Relaxed structures from a DFT study of SiH4 adsorbed on Ni/Si-terminated NiSi(111) precovered with 1.9 (Cp) per nm²

They can include metastable forms and reference structures, such as a clean host or a free molecule. Learned potentials proposed many of the starting structures, and made any amorphous part.

A slab (C15H19Ni56Si65), relaxed in rev-vdW-DF2 with the first 68 atoms held:
155
Lattice="12.7812 0 0 -2.3901 12.0786 0 0 0 27.5" pbc="T T F"
Si 12.391 1.375 6
Si 5.402 4.395 6
Si 11.195 7.415 6
Si 4.207 10.434 6
Ni 7.761 0.351 6.214
Ni 0.773 3.371 6.214
Ni 6.566 6.391 6.214
Ni -0.422 9.41 6.214
Si 2.795 2.331 6.349
Si 8.588 5.351 6.349
Si 1.6 8.37 6.349
Si 7.393 11.39 6.349
Si 8.068 2.721 6.425
Si 1.08 5.741 6.425
Si 6.873 8.76 6.425
Si -0.115 11.78 6.425
Ni 10.09 1.681 6.56
Ni 3.102 4.701 6.56
Ni 8.895 7.721 6.56
Ni 1.907 10.74 6.56
Si 5.46 0.657 6.774
Si 11.253 3.677 6.774
Si 4.265 6.697 6.774
Si 10.058 9.716 6.774
Ni 4.741 2.824 7.511
Ni 10.534 5.844 7.511
Ni 3.546 8.863 7.511
Ni 9.339 11.883 7.511
Ni 1.213 1.257 7.78
Ni 7.007 4.277 7.78
Ni 0.018 7.296 7.78
Ni 5.811 10.316 7.78
Si 7.483 0.404 8.517
Si 0.494 3.424 8.517
Si 6.288 6.443 8.517
Si -0.701 9.463 8.517
Ni 8.646 2.4 8.731
Ni 1.658 5.42 8.731
Ni 7.451 8.439 8.731
Ni 0.463 11.459 8.731
Si 10.668 1.36 8.866
Si 3.16 1.75 8.942
Si 3.68 4.379 8.866
Si 8.953 4.77 8.942
Si 9.473 7.399 8.866
Si 1.965 7.789 8.942
Si 2.485 10.419 8.866
Si 7.758 10.809 8.942
Ni 5.182 0.71 9.077
Ni 10.975 3.73 9.077
Ni 3.987 6.749 9.077
Ni 9.78 9.769 9.077
Si 6.345 2.706 9.291
Si -0.643 5.725 9.291
Si 5.15 8.745 9.291
Si -1.838 11.765 9.291
Ni -0.167 1.853 10.028
Ni 5.627 4.873 10.028
Ni -1.362 7.892 10.028
Ni 4.432 10.912 10.028
Ni 9.087 0.286 10.296
Ni 2.099 3.305 10.296
Ni 7.892 6.325 10.296
Ni 0.903 9.345 10.296
Si 8.368 2.453 11.033
Si 1.38 5.472 11.033
Si 7.173 8.492 11.033
Si 0.185 11.512 11.033
Ni 3.73 1.448 11.25
Ni 9.53 4.449 11.23
Ni 2.555 7.492 11.269
Ni 8.33 10.512 11.265
Si 5.746 0.401 11.391
Si 11.049 0.764 11.412
Si 11.546 3.406 11.378
Si 4.576 6.409 11.402
Si 10.316 9.415 11.42
Si 2.844 9.861 11.41
Si 4.063 3.784 11.494
Si 9.838 6.789 11.481
Ni 6.092 2.743 11.602
Ni -0.903 5.743 11.566
Ni 4.857 8.769 11.552
Ni -2.102 11.771 11.565
Si 0.271 7.748 11.729
Si 1.46 1.723 11.817
Si 7.242 4.759 11.774
Si 6.061 10.758 11.846
Ni 6.507 6.929 12.537
Ni 7.654 0.869 12.613
Ni 0.662 3.909 12.616
Ni -0.557 9.936 12.594
Ni 9.931 2.309 12.764
Ni 2.982 5.396 12.802
Ni 1.725 11.395 12.798
Ni 8.748 8.331 12.852
Ni 11.597 0.365 13.61
Si 3.446 1.414 13.639
Si 9.213 4.335 13.636
Ni 3.288 9.449 13.598
Ni 4.647 3.454 13.734
Ni 10.426 6.373 13.698
Si 2.161 7.406 13.653
Si 8.027 10.408 13.661
Si 11.813 2.72 13.931
Ni -0.127 7.697 13.878
Si 5.252 8.369 13.906
Si 3.648 11.765 13.918
Ni 1.112 1.733 14.039
Ni 6.883 4.747 13.958
Si 4.916 5.858 14.028
Si 10.634 8.71 14.049
Si -1.397 11.582 13.988
Si 6.844 2.525 14.096
Si -0.205 5.493 14.084
Ni 5.681 10.635 14.088
Si 9.384 0.622 14.182
Si 2.407 3.731 14.2
Si 8.199 6.562 14.221
Si 1.09 9.705 14.229
C 6.222 0.312 15.735
C -1.089 10.742 15.722
C 7.186 1.532 15.76
C 12.021 3.336 15.754
C 0.181 4.575 15.776
C 10.765 9.501 15.835
C 8.619 0.925 15.915
C 1.629 4.007 15.932
C 0.347 10.177 15.963
C 0.114 2.18 16.166
H 9.766 9.733 16.235
C 4.668 11.223 16.194
H 5.278 0.467 16.276
C 1.431 2.55 16.264
H 11.09 3.456 16.326
C 5.993 11.559 16.287
H 12.491 1.206 16.444
H 4.242 10.263 16.489
H 1.005 10.896 16.478
H -1.326 11.469 16.521
H 9.259 1.483 16.615
H 2.236 1.911 16.634
H 6.963 2.196 16.613
H 2.258 4.566 16.641
H -0.058 5.249 16.616
C -1.206 8.531 16.645
C 0.087 8.906 16.722
H 6.777 10.907 16.674
H 8.966 4.131 16.965
H 11.16 7.603 17.043
H 0.882 8.328 17.2
H 6.698 4.838 17.52
H 8.54 6.443 17.603
Si 8.143 5.024 17.831
H 8.394 4.668 19.261

A slab (C15H19Ni56Si65), relaxed in rev-vdW-DF2 with the first 68 atoms held:
155
Lattice="12.7812 0 0 -2.3901 12.0786 0 0 0 27.5" pbc="T T F"
Si 12.391 1.375 6
Si 5.402 4.395 6
Si 11.195 7.415 6
Si 4.207 10.434 6
Ni 7.761 0.351 6.214
Ni 0.773 3.371 6.214
Ni 6.566 6.391 6.214
Ni -0.422 9.41 6.214
Si 2.795 2.331 6.349
Si 8.588 5.351 6.349
Si 1.6 8.37 6.349
Si 7.393 11.39 6.349
Si 8.068 2.721 6.425
Si 1.08 5.741 6.425
Si 6.873 8.76 6.425
Si -0.115 11.78 6.425
Ni 10.09 1.681 6.56
Ni 3.102 4.701 6.56
Ni 8.895 7.721 6.56
Ni 1.907 10.74 6.56
Si 5.46 0.657 6.774
Si 11.253 3.677 6.774
Si 4.265 6.697 6.774
Si 10.058 9.716 6.774
Ni 4.741 2.824 7.511
Ni 10.534 5.844 7.511
Ni 3.546 8.863 7.511
Ni 9.339 11.883 7.511
Ni 1.213 1.257 7.78
Ni 7.007 4.277 7.78
Ni 0.018 7.296 7.78
Ni 5.811 10.316 7.78
Si 7.483 0.404 8.517
Si 0.494 3.424 8.517
Si 6.288 6.443 8.517
Si -0.701 9.463 8.517
Ni 8.646 2.4 8.731
Ni 1.658 5.42 8.731
Ni 7.451 8.439 8.731
Ni 0.463 11.459 8.731
Si 10.668 1.36 8.866
Si 3.16 1.75 8.942
Si 3.68 4.379 8.866
Si 8.953 4.77 8.942
Si 9.473 7.399 8.866
Si 1.965 7.789 8.942
Si 2.485 10.419 8.866
Si 7.758 10.809 8.942
Ni 5.182 0.71 9.077
Ni 10.975 3.73 9.077
Ni 3.987 6.749 9.077
Ni 9.78 9.769 9.077
Si 6.345 2.706 9.291
Si -0.643 5.725 9.291
Si 5.15 8.745 9.291
Si -1.838 11.765 9.291
Ni -0.167 1.853 10.028
Ni 5.627 4.873 10.028
Ni -1.362 7.892 10.028
Ni 4.432 10.912 10.028
Ni 9.087 0.286 10.296
Ni 2.099 3.305 10.296
Ni 7.892 6.325 10.296
Ni 0.903 9.345 10.296
Si 8.368 2.453 11.033
Si 1.38 5.472 11.033
Si 7.173 8.492 11.033
Si 0.185 11.512 11.033
Ni 3.734 1.454 11.247
Ni 9.535 4.447 11.227
Ni 2.536 7.492 11.274
Ni 8.333 10.514 11.262
Si 5.764 0.416 11.376
Si 11.052 0.761 11.421
Si 11.548 3.4 11.382
Si 4.569 6.413 11.399
Si 10.328 9.431 11.389
Si 2.848 9.863 11.394
Si 4.064 3.789 11.495
Si 9.843 6.786 11.456
Ni 6.094 2.75 11.603
Ni -0.904 5.736 11.56
Ni 4.86 8.769 11.551
Ni -2.097 11.778 11.566
Si 1.466 1.722 11.821
Si 7.248 4.759 11.775
Si 0.246 7.76 11.82
Si 6.061 10.76 11.843
Ni 6.505 6.927 12.534
Ni 7.665 0.876 12.616
Ni 0.671 3.909 12.614
Ni -0.548 9.947 12.612
Ni 9.937 2.307 12.77
Ni 2.98 5.404 12.802
Ni 8.737 8.317 12.819
Ni 1.753 11.434 12.763
Ni 11.613 0.351 13.627
Si 3.459 1.424 13.641
Si 9.221 4.339 13.631
Si 2.192 7.431 13.649
Ni 3.317 9.469 13.581
Ni 4.652 3.464 13.736
Ni 10.434 6.385 13.665
Si 8.029 10.401 13.657
Si 11.826 2.71 13.927
Si 5.267 8.373 13.909
Si 10.619 8.76 13.933
Si 3.665 11.781 13.917
Ni 1.125 1.718 14.049
Ni 6.888 4.751 13.958
Si 4.919 5.863 14.029
Si 6.851 2.53 14.098
Si -0.182 5.513 14.058
Ni -0.096 7.753 14.068
Ni 5.692 10.639 14.084
Si -1.392 11.564 14.052
Si 9.394 0.623 14.188
Si 2.412 3.731 14.197
Si 8.204 6.566 14.217
Si 1.157 9.794 14.191
C 6.229 0.319 15.738
C 12.027 3.345 15.743
C 7.193 1.539 15.764
C 0.181 4.589 15.758
C 10.811 9.389 15.751
C -1.047 10.639 15.763
C 8.625 0.931 15.92
C 1.63 4.026 15.925
C 0.406 10.085 15.929
C 0.121 2.198 16.179
C -1.091 8.248 16.196
C 4.673 11.232 16.203
H 5.281 0.474 16.272
C 1.435 2.575 16.28
H 11.091 3.469 16.307
C 0.221 8.632 16.291
H 9.866 9.502 16.3
C 5.997 11.568 16.298
H 12.502 1.224 16.464
H 11.291 7.278 16.493
H 4.248 10.27 16.491
H 9.267 1.492 16.617
H 6.971 2.204 16.617
H 2.258 4.597 16.625
H -0.061 5.258 16.604
H 1.028 10.662 16.63
H -1.293 11.31 16.605
H 2.242 1.942 16.655
H 1.032 8.005 16.668
H 6.782 10.915 16.682
H 8.94 4.072 16.937
H 9.042 6.428 17.542
H 6.919 5.225 17.675
Si 8.394 5.119 17.846
H 8.706 4.741 19.258

A slab (C15H19Ni56Si65), relaxed in rev-vdW-DF2 with the first 68 atoms held:
155
Lattice="12.7812 0 0 -2.3901 12.0786 0 0 0 27.5" pbc="T T F"
Si 12.391 1.375 6
Si 5.402 4.395 6
Si 11.195 7.415 6
Si 4.207 10.434 6
Ni 7.761 0.351 6.214
Ni 0.773 3.371 6.214
Ni 6.566 6.391 6.214
Ni -0.422 9.41 6.214
Si 2.795 2.331 6.349
Si 8.588 5.351 6.349
Si 1.6 8.37 6.349
Si 7.393 11.39 6.349
Si 8.068 2.721 6.425
Si 1.08 5.741 6.425
Si 6.873 8.76 6.425
Si -0.115 11.78 6.425
Ni 10.09 1.681 6.56
Ni 3.102 4.701 6.56
Ni 8.895 7.721 6.56
Ni 1.907 10.74 6.56
Si 5.46 0.657 6.774
Si 11.253 3.677 6.774
Si 4.265 6.697 6.774
Si 10.058 9.716 6.774
Ni 4.741 2.824 7.511
Ni 10.534 5.844 7.511
Ni 3.546 8.863 7.511
Ni 9.339 11.883 7.511
Ni 1.213 1.257 7.78
Ni 7.007 4.277 7.78
Ni 0.018 7.296 7.78
Ni 5.811 10.316 7.78
Si 7.483 0.404 8.517
Si 0.494 3.424 8.517
Si 6.288 6.443 8.517
Si -0.701 9.463 8.517
Ni 8.646 2.4 8.731
Ni 1.658 5.42 8.731
Ni 7.451 8.439 8.731
Ni 0.463 11.459 8.731
Si 10.668 1.36 8.866
Si 3.16 1.75 8.942
Si 3.68 4.379 8.866
Si 8.953 4.77 8.942
Si 9.473 7.399 8.866
Si 1.965 7.789 8.942
Si 2.485 10.419 8.866
Si 7.758 10.809 8.942
Ni 5.182 0.71 9.077
Ni 10.975 3.73 9.077
Ni 3.987 6.749 9.077
Ni 9.78 9.769 9.077
Si 6.345 2.706 9.291
Si -0.643 5.725 9.291
Si 5.15 8.745 9.291
Si -1.838 11.765 9.291
Ni -0.167 1.853 10.028
Ni 5.627 4.873 10.028
Ni -1.362 7.892 10.028
Ni 4.432 10.912 10.028
Ni 9.087 0.286 10.296
Ni 2.099 3.305 10.296
Ni 7.892 6.325 10.296
Ni 0.903 9.345 10.296
Si 8.368 2.453 11.033
Si 1.38 5.472 11.033
Si 7.173 8.492 11.033
Si 0.185 11.512 11.033
Ni 2.521 7.477 11.231
Ni 3.722 1.471 11.301
Ni 9.504 4.486 11.303
Ni 8.343 10.494 11.266
Si 5.744 0.373 11.411
Si 11.043 0.774 11.413
Si 11.534 3.396 11.416
Si 4.514 6.396 11.429
Si 10.361 9.417 11.43
Si 2.868 9.808 11.435
Ni 6.039 2.719 11.514
Si 4.034 3.809 11.459
Ni -0.969 5.747 11.502
Si 9.82 6.837 11.455
Ni 4.88 8.751 11.581
Ni -2.123 11.776 11.57
Si 1.436 1.704 11.775
Si 7.228 4.713 11.758
Si 6.056 10.776 11.759
Si 0.243 7.745 11.869
Ni 7.641 0.912 12.61
Ni 0.647 3.913 12.646
Ni 6.425 6.914 12.609
Ni -0.471 9.923 12.612
Ni 9.949 2.335 12.712
Ni 1.791 11.389 12.699
Ni 2.909 5.316 12.842
Ni 8.715 8.372 12.853
Ni 11.462 0.403 13.619
Si 2.328 7.484 13.606
Ni 4.492 3.337 13.652
Si -0.492 5.549 13.736
Ni 10.241 6.401 13.65
Ni 3.426 9.514 13.663
Si 7.92 10.451 13.652
Si 6.557 2.481 13.8
Ni 1.009 1.556 13.937
Ni 6.816 4.666 13.911
Ni 5.675 10.838 13.93
Si 3.337 1.102 14.01
Si 9.128 4.213 14.032
Si 4.793 5.69 14.044
Si 5.578 8.61 14.006
Si 10.686 8.831 13.966
Si -1.758 11.396 13.95
Si 11.835 2.703 14.077
Si 3.663 11.815 14.135
Si 2.309 3.428 14.197
Ni 0.007 7.801 14.211
Si 9.254 0.785 14.284
Si 8.055 6.626 14.283
Si 1.194 9.901 14.31
C 3.821 0.329 15.743
C 9.616 3.312 15.717
C 5.859 7.737 15.717
H -0.151 8.232 15.671
H 1.297 5.213 15.768
C 4.923 6.502 15.819
C 5.357 0.288 15.901
C 11.153 3.215 15.851
C 9.157 1.828 15.951
C 7.284 7.172 15.988
C 1.035 10.914 15.985
Si 0.685 6.593 16.069
H 5.791 1.25 16.211
H 11.624 4.147 16.193
H 3.924 6.746 16.209
H 8.144 1.758 16.378
H 0.01 10.797 16.373
H 3.364 0.946 16.542
H 7.948 7.896 16.485
H 5.597 8.473 16.501
H 9.215 3.916 16.555
C 5.712 5.539 16.659
C 10.247 1.284 16.828
C 11.36 2.041 16.754
C 7.001 5.922 16.773
H 1.794 7.271 16.827
C 3.201 11.227 16.845
C 2.119 10.428 16.907
H 5.286 4.622 17.069
H -0.41 6.308 17.054
H 12.319 1.805 17.218
H 7.775 5.37 17.309
H 4.155 11.045 17.343
H 10.161 0.338 17.365
H 2.048 9.497 17.471

A slab (C15H19Ni56Si65), relaxed in rev-vdW-DF2 with the first 68 atoms held:
155
Lattice="12.7812 0 0 -2.3901 12.0786 0 0 0 27.5" pbc="T T F"
Si 12.391 1.375 6
Si 5.402 4.395 6
Si 11.195 7.415 6
Si 4.207 10.434 6
Ni 7.761 0.351 6.214
Ni 0.773 3.371 6.214
Ni 6.566 6.391 6.214
Ni -0.422 9.41 6.214
Si 2.795 2.331 6.349
Si 8.588 5.351 6.349
Si 1.6 8.37 6.349
Si 7.393 11.39 6.349
Si 8.068 2.721 6.425
Si 1.08 5.741 6.425
Si 6.873 8.76 6.425
Si -0.115 11.78 6.425
Ni 10.09 1.681 6.56
Ni 3.102 4.701 6.56
Ni 8.895 7.721 6.56
Ni 1.907 10.74 6.56
Si 5.46 0.657 6.774
Si 11.253 3.677 6.774
Si 4.265 6.697 6.774
Si 10.058 9.716 6.774
Ni 4.741 2.824 7.511
Ni 10.534 5.844 7.511
Ni 3.546 8.863 7.511
Ni 9.339 11.883 7.511
Ni 1.213 1.257 7.78
Ni 7.007 4.277 7.78
Ni 0.018 7.296 7.78
Ni 5.811 10.316 7.78
Si 7.483 0.404 8.517
Si 0.494 3.424 8.517
Si 6.288 6.443 8.517
Si -0.701 9.463 8.517
Ni 8.646 2.4 8.731
Ni 1.658 5.42 8.731
Ni 7.451 8.439 8.731
Ni 0.463 11.459 8.731
Si 10.668 1.36 8.866
Si 3.16 1.75 8.942
Si 3.68 4.379 8.866
Si 8.953 4.77 8.942
Si 9.473 7.399 8.866
Si 1.965 7.789 8.942
Si 2.485 10.419 8.866
Si 7.758 10.809 8.942
Ni 5.182 0.71 9.077
Ni 10.975 3.73 9.077
Ni 3.987 6.749 9.077
Ni 9.78 9.769 9.077
Si 6.345 2.706 9.291
Si -0.643 5.725 9.291
Si 5.15 8.745 9.291
Si -1.838 11.765 9.291
Ni -0.167 1.853 10.028
Ni 5.627 4.873 10.028
Ni -1.362 7.892 10.028
Ni 4.432 10.912 10.028
Ni 9.087 0.286 10.296
Ni 2.099 3.305 10.296
Ni 7.892 6.325 10.296
Ni 0.903 9.345 10.296
Si 8.368 2.453 11.033
Si 1.38 5.472 11.033
Si 7.173 8.492 11.033
Si 0.185 11.512 11.033
Ni 9.531 4.448 11.228
Ni 3.729 1.448 11.25
Ni 2.555 7.492 11.269
Ni 8.33 10.511 11.266
Si 5.746 0.401 11.39
Si 11.049 0.764 11.412
Si 11.547 3.406 11.378
Si 4.577 6.41 11.402
Si 10.315 9.414 11.422
Si 2.843 9.861 11.408
Si 4.063 3.784 11.494
Si 9.837 6.788 11.485
Ni 4.856 8.769 11.549
Ni 6.092 2.743 11.601
Ni -0.903 5.744 11.567
Ni -2.102 11.771 11.565
Si 0.272 7.748 11.73
Si 1.46 1.723 11.817
Si 7.243 4.759 11.775
Si 6.06 10.758 11.847
Ni 6.511 6.929 12.539
Ni 7.655 0.869 12.612
Ni 0.663 3.91 12.617
Ni -0.557 9.936 12.595
Ni 9.931 2.31 12.764
Ni 2.981 5.396 12.802
Ni 1.724 11.395 12.798
Ni 8.747 8.328 12.856
Ni 11.597 0.365 13.609
Si 3.445 1.414 13.639
Si 9.213 4.337 13.634
Ni 3.288 9.451 13.595
Ni 4.647 3.452 13.733
Ni 10.426 6.375 13.702
Si 2.162 7.407 13.654
Si 8.025 10.407 13.661
Si 11.812 2.722 13.93
Ni -0.126 7.699 13.879
Si 5.253 8.371 13.895
Si 3.647 11.767 13.917
Ni 1.11 1.735 14.039
Ni 6.887 4.747 13.96
Si 4.918 5.856 14.017
Si 10.635 8.713 14.049
Si -1.395 11.584 13.987
Si 6.846 2.525 14.097
Si -0.203 5.495 14.084
Ni 5.679 10.636 14.091
Si 9.384 0.622 14.181
Si 2.408 3.731 14.201
Si 8.201 6.562 14.241
Si 1.092 9.705 14.23
C 6.222 0.314 15.734
C -1.086 10.745 15.722
C 7.188 1.531 15.761
C 12.018 3.34 15.754
C 0.181 4.578 15.775
C 10.767 9.506 15.833
C 8.62 0.919 15.914
C 1.627 4.007 15.933
C 0.348 10.179 15.964
C 0.108 2.183 16.167
H 9.767 9.738 16.233
C 4.664 11.22 16.187
H 5.278 0.468 16.276
C 1.426 2.55 16.265
H 11.085 3.464 16.323
C 5.991 11.552 16.28
H 12.484 1.209 16.445
H 4.234 10.262 16.481
H 1.008 10.897 16.479
H -1.324 11.473 16.52
H 9.261 1.472 16.617
H 2.229 1.909 16.634
H 6.969 2.198 16.613
H 2.255 4.564 16.644
H -0.057 5.253 16.615
C -1.206 8.535 16.645
C 0.087 8.908 16.723
H 6.772 10.897 16.67
H 3.305 7.746 16.935
H 11.16 7.607 17.043
H 5.72 7.926 17.208
H 0.881 8.331 17.203
H 4.633 5.742 17.347
Si 4.496 7.195 17.648
H 4.309 7.385 19.117

A slab (C15H19Ni56Si65), relaxed in rev-vdW-DF2 with the first 68 atoms held:
155
Lattice="12.7812 0 0 -2.3901 12.0786 0 0 0 27.5" pbc="T T F"
Si 12.391 1.375 6
Si 5.402 4.395 6
Si 11.195 7.415 6
Si 4.207 10.434 6
Ni 7.761 0.351 6.214
Ni 0.773 3.371 6.214
Ni 6.566 6.391 6.214
Ni -0.422 9.41 6.214
Si 2.795 2.331 6.349
Si 8.588 5.351 6.349
Si 1.6 8.37 6.349
Si 7.393 11.39 6.349
Si 8.068 2.721 6.425
Si 1.08 5.741 6.425
Si 6.873 8.76 6.425
Si -0.115 11.78 6.425
Ni 10.09 1.681 6.56
Ni 3.102 4.701 6.56
Ni 8.895 7.721 6.56
Ni 1.907 10.74 6.56
Si 5.46 0.657 6.774
Si 11.253 3.677 6.774
Si 4.265 6.697 6.774
Si 10.058 9.716 6.774
Ni 4.741 2.824 7.511
Ni 10.534 5.844 7.511
Ni 3.546 8.863 7.511
Ni 9.339 11.883 7.511
Ni 1.213 1.257 7.78
Ni 7.007 4.277 7.78
Ni 0.018 7.296 7.78
Ni 5.811 10.316 7.78
Si 7.483 0.404 8.517
Si 0.494 3.424 8.517
Si 6.288 6.443 8.517
Si -0.701 9.463 8.517
Ni 8.646 2.4 8.731
Ni 1.658 5.42 8.731
Ni 7.451 8.439 8.731
Ni 0.463 11.459 8.731
Si 10.668 1.36 8.866
Si 3.16 1.75 8.942
Si 3.68 4.379 8.866
Si 8.953 4.77 8.942
Si 9.473 7.399 8.866
Si 1.965 7.789 8.942
Si 2.485 10.419 8.866
Si 7.758 10.809 8.942
Ni 5.182 0.71 9.077
Ni 10.975 3.73 9.077
Ni 3.987 6.749 9.077
Ni 9.78 9.769 9.077
Si 6.345 2.706 9.291
Si -0.643 5.725 9.291
Si 5.15 8.745 9.291
Si -1.838 11.765 9.291
Ni -0.167 1.853 10.028
Ni 5.627 4.873 10.028
Ni -1.362 7.892 10.028
Ni 4.432 10.912 10.028
Ni 9.087 0.286 10.296
Ni 2.099 3.305 10.296
Ni 7.892 6.325 10.296
Ni 0.903 9.345 10.296
Si 8.368 2.453 11.033
Si 1.38 5.472 11.033
Si 7.173 8.492 11.033
Si 0.185 11.512 11.033
Ni 3.73 1.448 11.25
Ni 9.53 4.448 11.228
Ni 2.554 7.492 11.27
Ni 8.331 10.511 11.265
Si 5.746 0.401 11.39
Si 11.049 0.764 11.412
Si 11.546 3.406 11.378
Si 4.577 6.41 11.4
Si 10.316 9.414 11.421
Si 2.844 9.861 11.41
Si 4.063 3.784 11.495
Si 9.836 6.788 11.483
Ni 6.092 2.744 11.602
Ni -0.903 5.744 11.567
Ni 4.857 8.77 11.552
Ni -2.102 11.771 11.564
Si 0.271 7.749 11.73
Si 1.46 1.723 11.817
Si 7.243 4.76 11.776
Si 6.061 10.758 11.846
Ni 6.51 6.93 12.538
Ni 7.655 0.87 12.612
Ni 0.662 3.909 12.616
Ni -0.557 9.937 12.595
Ni 9.931 2.31 12.763
Ni 2.981 5.397 12.802
Ni 1.726 11.398 12.798
Ni 8.748 8.329 12.854
Ni 11.599 0.365 13.608
Si 3.447 1.417 13.64
Si 9.212 4.338 13.634
Ni 3.29 9.452 13.599
Ni 4.647 3.456 13.737
Ni 10.425 6.377 13.701
Si 2.163 7.408 13.655
Si 8.028 10.408 13.661
Si 11.812 2.719 13.929
Ni -0.125 7.7 13.88
Si 5.254 8.372 13.905
Si 3.648 11.769 13.921
Ni 1.112 1.735 14.038
Ni 6.885 4.75 13.961
Si 4.917 5.862 14.013
Si 10.635 8.714 14.048
Si -1.395 11.584 13.989
Si 6.848 2.527 14.095
Si -0.208 5.496 14.08
Ni 5.682 10.638 14.088
Si 9.387 0.621 14.179
Si 2.404 3.734 14.203
Si 8.2 6.565 14.238
Si 1.093 9.709 14.228
C 6.226 0.318 15.737
C -1.085 10.744 15.723
C 7.194 1.534 15.759
C 12.012 3.338 15.751
C 0.171 4.579 15.772
C 10.771 9.503 15.834
C 8.625 0.924 15.912
C 1.618 4.013 15.932
C 0.352 10.181 15.962
C 0.106 2.185 16.171
H 9.772 9.733 16.238
C 4.669 11.227 16.196
H 5.283 0.477 16.281
C 1.422 2.557 16.27
H 11.077 3.46 16.318
C 5.996 11.56 16.285
H 12.484 1.211 16.449
H 4.243 10.268 16.491
H 1.01 10.9 16.478
H -1.322 11.472 16.522
H 9.267 1.48 16.612
H 2.228 1.92 16.642
H 6.978 2.199 16.612
H 2.241 4.577 16.641
H -0.069 5.254 16.611
C -1.198 8.531 16.64
C 0.095 8.907 16.718
H 6.779 10.906 16.671
H 11.171 7.601 17.036
H 4.678 3.374 17.178
H 4.499 5.803 17.249
H 0.891 8.329 17.193
H 6.683 4.731 17.473
Si 5.231 4.62 17.788
H 5.042 4.561 19.269

A slab (C15H19Ni56Si65), relaxed in rev-vdW-DF2 with the first 68 atoms held:
155
Lattice="12.7812 0 0 -2.3901 12.0786 0 0 0 27.5" pbc="T T F"
Si 12.391 1.375 6
Si 5.402 4.395 6
Si 11.195 7.415 6
Si 4.207 10.434 6
Ni 7.761 0.351 6.214
Ni 0.773 3.371 6.214
Ni 6.566 6.391 6.214
Ni -0.422 9.41 6.214
Si 2.795 2.331 6.349
Si 8.588 5.351 6.349
Si 1.6 8.37 6.349
Si 7.393 11.39 6.349
Si 8.068 2.721 6.425
Si 1.08 5.741 6.425
Si 6.873 8.76 6.425
Si -0.115 11.78 6.425
Ni 10.09 1.681 6.56
Ni 3.102 4.701 6.56
Ni 8.895 7.721 6.56
Ni 1.907 10.74 6.56
Si 5.46 0.657 6.774
Si 11.253 3.677 6.774
Si 4.265 6.697 6.774
Si 10.058 9.716 6.774
Ni 4.741 2.824 7.511
Ni 10.534 5.844 7.511
Ni 3.546 8.863 7.511
Ni 9.339 11.883 7.511
Ni 1.213 1.257 7.78
Ni 7.007 4.277 7.78
Ni 0.018 7.296 7.78
Ni 5.811 10.316 7.78
Si 7.483 0.404 8.517
Si 0.494 3.424 8.517
Si 6.288 6.443 8.517
Si -0.701 9.463 8.517
Ni 8.646 2.4 8.731
Ni 1.658 5.42 8.731
Ni 7.451 8.439 8.731
Ni 0.463 11.459 8.731
Si 10.668 1.36 8.866
Si 3.16 1.75 8.942
Si 3.68 4.379 8.866
Si 8.953 4.77 8.942
Si 9.473 7.399 8.866
Si 1.965 7.789 8.942
Si 2.485 10.419 8.866
Si 7.758 10.809 8.942
Ni 5.182 0.71 9.077
Ni 10.975 3.73 9.077
Ni 3.987 6.749 9.077
Ni 9.78 9.769 9.077
Si 6.345 2.706 9.291
Si -0.643 5.725 9.291
Si 5.15 8.745 9.291
Si -1.838 11.765 9.291
Ni -0.167 1.853 10.028
Ni 5.627 4.873 10.028
Ni -1.362 7.892 10.028
Ni 4.432 10.912 10.028
Ni 9.087 0.286 10.296
Ni 2.099 3.305 10.296
Ni 7.892 6.325 10.296
Ni 0.903 9.345 10.296
Si 8.368 2.453 11.033
Si 1.38 5.472 11.033
Si 7.173 8.492 11.033
Si 0.185 11.512 11.033
Ni 2.541 7.468 11.23
Ni 3.733 1.453 11.265
Ni 9.523 4.468 11.25
Ni 8.348 10.511 11.269
Si 5.718 0.355 11.421
Si 11.027 0.802 11.41
Si 11.539 3.42 11.391
Si 4.061 3.784 11.414
Si 4.557 6.425 11.378
Si 10.37 9.429 11.403
Si 9.856 6.805 11.494
Si 2.849 9.808 11.484
Ni 6.081 2.713 11.565
Ni -0.897 5.762 11.603
Ni 4.89 8.764 11.567
Ni -2.131 11.79 11.552
Si 6.064 10.769 11.73
Si 1.463 1.699 11.842
Si 7.253 4.742 11.816
Si 0.253 7.78 11.777
Ni -0.48 9.949 12.541
Ni 7.624 0.879 12.597
Ni 0.667 3.889 12.611
Ni 6.456 6.928 12.615
Ni 9.91 2.339 12.799
Ni 2.942 5.329 12.765
Ni 8.775 8.417 12.803
Ni 1.759 11.348 12.855
Ni 11.472 0.393 13.599
Ni 4.609 3.384 13.611
Si 9.238 4.435 13.639
Si 2.223 7.355 13.637
Si 3.431 1.349 13.662
Ni 10.439 6.475 13.733
Ni 3.438 9.394 13.701
Si 7.955 10.428 13.653
Si 11.834 2.707 13.922
Si 4.826 5.741 13.927
Ni 5.667 10.72 13.88
Si -1.737 11.39 13.907
Si 6.785 2.523 13.993
Ni 6.904 4.752 14.038
Ni -0.103 7.77 13.962
Si 10.709 8.878 14.027
Si 3.646 11.732 14.05
Ni 1.086 1.576 14.078
Si -0.141 5.548 14.089
Si 5.591 8.516 14.08
Si 9.275 0.65 14.228
Si 2.395 3.639 14.182
Si 8.198 6.75 14.201
Si 1.214 9.583 14.237
C 7.097 1.682 15.727
C 12.012 3.347 15.738
C 5.028 6.362 15.749
C 6.173 0.439 15.838
C 0.2 4.562 15.756
C 5.971 7.599 15.772
C 1.63 3.948 15.912
C 7.416 7.029 15.933
C 8.535 1.12 15.964
H 5.175 0.667 16.243
C 0.058 2.181 16.21
C 5.897 5.206 16.171
C 1.384 2.508 16.295
H 11.064 3.511 16.269
C 7.215 5.574 16.271
H 4.087 6.486 16.307
H 5.491 4.232 16.449
H 12.409 1.222 16.499
H 9.193 1.838 16.48
H 6.859 2.408 16.527
H 2.272 4.505 16.612
H 8.017 4.933 16.642
H -0.016 5.234 16.604
H 8.045 7.589 16.641
H 5.731 8.275 16.611
C 4.597 11.545 16.641
H 2.165 1.849 16.679
C 5.89 11.923 16.718
H 4.187 10.614 17.036
H 6.687 11.345 17.191
H 2.765 6.156 18.71
H 3.964 8.273 18.695
H 5.112 6.229 19.345
Si 3.817 6.964 19.394
H 3.422 7.195 20.811
